Relaxed point defects in Ba3GaSb3 (Cmce)

Each is one defect in a periodic cell, named by the atoms that it adds and removes. Nearby atoms may have rearranged, and its site needn't be the most stable one. Unless it was free, the lattice is the bulk crystal's, which may come from another functional.

One Ga vacancy (Ba48Ga15Sb48, charge -3), relaxed in r2SCAN+rVV10:
111
Lattice="0 -14.3467 0 0 -7.1733 14.1057 -21.1734 0 0" pbc="T T T"
Ga -8.733 -10.769 -0.001
Ga -12.41 -10.75 0.007
Ga -19.323 -7.18 0.001
Ga -1.791 -7.185 0
Ga -8.731 -3.582 0.002
Sb -21.157 -5.713 1.447
Sb -0.149 -12.807 1.539
Sb -10.555 -9.326 1.457
Sb -10.561 -2.157 1.457
Ba -17.721 -12.482 1.6
Sb -13.986 -12.222 1.68
Sb -7.2 -12.238 1.702
Sb -17.79 -8.693 1.683
Sb -3.386 -8.616 1.699
Sb -13.903 -5.108 1.697
Sb -7.161 -5.057 1.69
Sb -3.352 -1.479 1.69
Ba -3.615 -12.202 1.827
Ba -14.303 -8.638 1.801
Ba -6.878 -8.616 1.8
Ba -17.462 -5.024 1.827
Ba -3.59 -4.99 1.805
Ba -14.243 -1.455 1.83
Ba -6.851 -1.435 1.795
Ba -20.984 -2.042 1.902
Sb -17.592 -1.61 1.875
Ba -10.597 -12.989 2.041
Ba -21.168 -9.426 2.046
Ba -10.547 -5.824 2.037
Ba -10.57 -16.562 5.011
Ba -0.025 -12.973 4.976
Ba -10.591 -9.392 5
Ba -21.166 -5.78 4.986
Ba -3.627 -15.776 5.208
Ba -14.319 -12.195 5.211
Ba -6.902 -12.187 5.238
Ba -17.52 -8.628 5.221
Ba -3.658 -8.603 5.23
Ba -14.275 -5.009 5.224
Ba -6.889 -5.016 5.235
Ba -17.482 -15.788 5.251
Sb -7.187 -15.804 5.35
Sb -17.819 -12.217 5.319
Sb -7.203 -8.631 5.337
Sb -13.937 -15.801 5.377
Sb -3.423 -12.225 5.386
Sb -13.968 -8.635 5.35
Sb -17.789 -5.086 5.375
Sb -3.391 -5.057 5.367
Sb 0.001 -16.513 5.565
Sb -10.574 -12.89 5.614
Sb -0.018 -9.294 5.62
Sb -10.563 -5.719 5.598
Ga -12.415 -7.175 7.04
Ga -12.415 -14.34 7.064
Ga -8.74 -14.349 7.06
Ga -19.344 -10.766 7.054
Ga -1.842 -10.765 7.053
Ga -8.74 -7.176 7.05
Ga -19.34 -3.593 7.052
Ga -1.819 -3.593 7.05
Sb -10.567 -15.8 8.509
Sb -0.018 -12.235 8.487
Sb -10.577 -8.629 8.494
Sb -0.001 -5.023 8.536
Sb -3.388 -16.476 8.738
Sb -17.786 -16.445 8.729
Sb -3.42 -9.306 8.723
Sb -13.934 -5.712 8.728
Sb -13.964 -12.879 8.757
Sb -7.201 -12.894 8.771
Sb -17.814 -9.312 8.785
Sb -7.183 -5.721 8.758
Ba -14.271 -16.506 8.882
Ba -6.886 -16.51 8.871
Ba -17.516 -12.901 8.884
Ba -3.655 -12.929 8.873
Ba -14.314 -9.32 8.897
Ba -6.9 -9.338 8.866
Ba -3.624 -5.753 8.898
Ba -17.476 -5.739 8.853
Ba -21.163 -15.75 9.121
Ba -10.587 -12.127 9.107
Ba -0.021 -8.558 9.13
Ba -10.567 -4.957 9.096
Ba -10.546 -15.696 12.07
Ba -21.168 -12.111 12.061
Ba -10.59 -8.528 12.067
Sb -17.59 -19.918 12.23
Ba -20.985 -19.493 12.205
Ba -14.241 -20.059 12.274
Ba -6.851 -20.093 12.313
Ba -17.461 -16.504 12.278
Ba -3.59 -16.549 12.3
Ba -14.3 -12.874 12.306
Ba -6.877 -12.913 12.308
Ba -3.612 -9.335 12.28
Sb -3.352 -20.059 12.415
Sb -7.161 -16.471 12.416
Sb -13.904 -16.407 12.409
Sb -3.386 -12.923 12.408
Sb -17.789 -12.837 12.424
Sb -13.979 -9.29 12.427
Sb -7.195 -9.291 12.403
Ba -17.716 -9.046 12.505
Sb -10.564 -19.361 12.649
Sb -0.145 -8.726 12.566
Sb -21.151 -15.824 12.66
Sb -10.554 -12.194 12.651
Ga -12.406 -10.765 14.101
Ga -1.759 -7.182 14.104
